Relaxed structures: GaTe

Biaxial strain was applied to GaTe in the (001) plane. Positive strain is tensile. The atoms and the rest of the lattice relaxed, so that the only stress is the imposed one.

GaTe (Fm-3m), relaxed in optPBE-vdW (VASP):
{"group": "Fm-3m", "cell": {"a": 5.971}, "sites": [["Ga", "4a", 0, 0, 0], ["Te", "4b", 0, 0, 0.5]]}

GaTe (Fm-3m), +0.75% biaxial strain in the (001) plane, relaxed in PBEsol (GPAW):
{"group": "I4/mmm", "cell": {"a": 4.128, "c": 5.763}, "sites": [["Ga", "2a", 0, 0, 0], ["Te", "2b", 0, 0, 0.5]]}

GaTe (Fm-3m), +0.75% biaxial strain in the (001) plane, relaxed in optB88-vdW (VASP):
{"group": "I4/mmm", "cell": {"a": 4.227, "c": 5.901}, "sites": [["Ga", "2a", 0, 0, 0], ["Te", "2b", 0, 0, 0.5]]}

GaTe (Fm-3m), +0.75% biaxial strain in the (001) plane, relaxed in optPBE-vdW (VASP):
{"group": "I4/mmm", "cell": {"a": 4.254, "c": 5.936}, "sites": [["Ga", "2a", 0, 0, 0], ["Te", "2b", 0, 0, 0.5]]}

GaTe (Fm-3m), +0.75% biaxial strain in the (001) plane, relaxed in r2SCAN (VASP):
{"group": "I4/mmm", "cell": {"a": 4.174, "c": 5.825}, "sites": [["Ga", "2a", 0, 0, 0], ["Te", "2b", 0, 0, 0.5]]}

GaTe (Fm-3m), +0.75% biaxial strain in the (001) plane, relaxed in HSE06 (our DFT code):
{"group": "I4/mmm", "cell": {"a": 4.173, "c": 5.774}, "sites": [["Ga", "2a", 0, 0, 0], ["Te", "2b", 0, 0, 0.5]]}

GaTe (Fm-3m), +0.75% biaxial strain in the (001) plane, relaxed in LDA (SIESTA):
{"group": "I4/mmm", "cell": {"a": 4.133, "c": 5.77}, "sites": [["Ga", "2a", 0, 0, 0], ["Te", "2b", 0, 0, 0.5]]}

GaTe (Fm-3m), +1.5% biaxial strain in the (001) plane, relaxed in PBEsol (GPAW):
{"group": "I4/mmm", "cell": {"a": 4.158, "c": 5.739}, "sites": [["Ga", "2a", 0, 0, 0], ["Te", "2b", 0, 0, 0.5]]}

GaTe (Fm-3m), +1.5% biaxial strain in the (001) plane, relaxed in optB88-vdW (VASP):
{"group": "I4/mmm", "cell": {"a": 4.258, "c": 5.87}, "sites": [["Ga", "2a", 0, 0, 0], ["Te", "2b", 0, 0, 0.5]]}

GaTe (Fm-3m), +1.5% biaxial strain in the (001) plane, relaxed in optPBE-vdW (VASP):
{"group": "I4/mmm", "cell": {"a": 4.286, "c": 5.905}, "sites": [["Ga", "2a", 0, 0, 0], ["Te", "2b", 0, 0, 0.5]]}

GaTe (Fm-3m), +1.5% biaxial strain in the (001) plane, relaxed in r2SCAN (VASP):
{"group": "I4/mmm", "cell": {"a": 4.205, "c": 5.799}, "sites": [["Ga", "2a", 0, 0, 0], ["Te", "2b", 0, 0, 0.5]]}

GaTe (Fm-3m), +1.5% biaxial strain in the (001) plane, relaxed in HSE06 (our DFT code):
{"group": "I4/mmm", "cell": {"a": 4.204, "c": 5.737}, "sites": [["Ga", "2a", 0, 0, 0], ["Te", "2b", 0, 0, 0.5]]}

GaTe (Fm-3m), +1.5% biaxial strain in the (001) plane, relaxed in LDA (SIESTA):
{"group": "I4/mmm", "cell": {"a": 4.164, "c": 5.748}, "sites": [["Ga", "2a", 0, 0, 0], ["Te", "2b", 0, 0, 0.5]]}

GaTe (Fm-3m), +2.25% biaxial strain in the (001) plane, relaxed in PBEsol (GPAW):
{"group": "I4/mmm", "cell": {"a": 4.189, "c": 5.718}, "sites": [["Ga", "2a", 0, 0, 0], ["Te", "2b", 0, 0, 0.5]]}

GaTe (Fm-3m), +2.25% biaxial strain in the (001) plane, relaxed in optB88-vdW (VASP):
{"group": "I4/mmm", "cell": {"a": 4.29, "c": 5.845}, "sites": [["Ga", "2a", 0, 0, 0], ["Te", "2b", 0, 0, 0.5]]}

GaTe (Fm-3m), +2.25% biaxial strain in the (001) plane, relaxed in optPBE-vdW (VASP):
{"group": "I4/mmm", "cell": {"a": 4.317, "c": 5.88}, "sites": [["Ga", "2a", 0, 0, 0], ["Te", "2b", 0, 0, 0.5]]}

GaTe (Fm-3m), +2.25% biaxial strain in the (001) plane, relaxed in r2SCAN (VASP):
{"group": "I4/mmm", "cell": {"a": 4.236, "c": 5.771}, "sites": [["Ga", "2a", 0, 0, 0], ["Te", "2b", 0, 0, 0.5]]}

GaTe (Fm-3m), +2.25% biaxial strain in the (001) plane, relaxed in HSE06 (our DFT code):
{"group": "I4/mmm", "cell": {"a": 4.235, "c": 5.72}, "sites": [["Ga", "2a", 0, 0, 0], ["Te", "2b", 0, 0, 0.5]]}

GaTe (Fm-3m), +2.25% biaxial strain in the (001) plane, relaxed in LDA (SIESTA):
{"group": "I4/mmm", "cell": {"a": 4.194, "c": 5.723}, "sites": [["Ga", "2a", 0, 0, 0], ["Te", "2b", 0, 0, 0.5]]}

GaTe (Fm-3m), +2.25% biaxial strain in the (001) plane, other dimensions held, relaxed in PBEsol (GPAW):
{"group": "I4/mmm", "cell": {"a": 4.189, "c": 5.794}, "sites": [["Ga", "2a", 0, 0, 0], ["Te", "2b", 0, 0, 0.5]]}

GaTe (Fm-3m), +2.25% biaxial strain in the (001) plane, other dimensions held, relaxed in optB88-vdW (VASP):
{"group": "I4/mmm", "cell": {"a": 4.29, "c": 5.933}, "sites": [["Ga", "2a", 0, 0, 0], ["Te", "2b", 0, 0, 0.5]]}

GaTe (Fm-3m), +2.25% biaxial strain in the (001) plane, other dimensions held, relaxed in optPBE-vdW (VASP):
{"group": "I4/mmm", "cell": {"a": 4.317, "c": 5.971}, "sites": [["Ga", "2a", 0, 0, 0], ["Te", "2b", 0, 0, 0.5]]}

GaTe (Fm-3m), +2.25% biaxial strain in the (001) plane, other dimensions held, relaxed in r2SCAN (VASP):
{"group": "I4/mmm", "cell": {"a": 4.236, "c": 5.858}, "sites": [["Ga", "2a", 0, 0, 0], ["Te", "2b", 0, 0, 0.5]]}

GaTe (Fm-3m), +2.25% biaxial strain in the (001) plane, other dimensions held, relaxed in HSE06 (our DFT code):
{"group": "I4/mmm", "cell": {"a": 4.235, "c": 5.858}, "sites": [["Ga", "2a", 0, 0, 0], ["Te", "2b", 0, 0, 0.5]]}

GaTe (Fm-3m), +2.25% biaxial strain in the (001) plane, other dimensions held, relaxed in LDA (SIESTA):
{"group": "I4/mmm", "cell": {"a": 4.194, "c": 5.801}, "sites": [["Ga", "2a", 0, 0, 0], ["Te", "2b", 0, 0, 0.5]]}
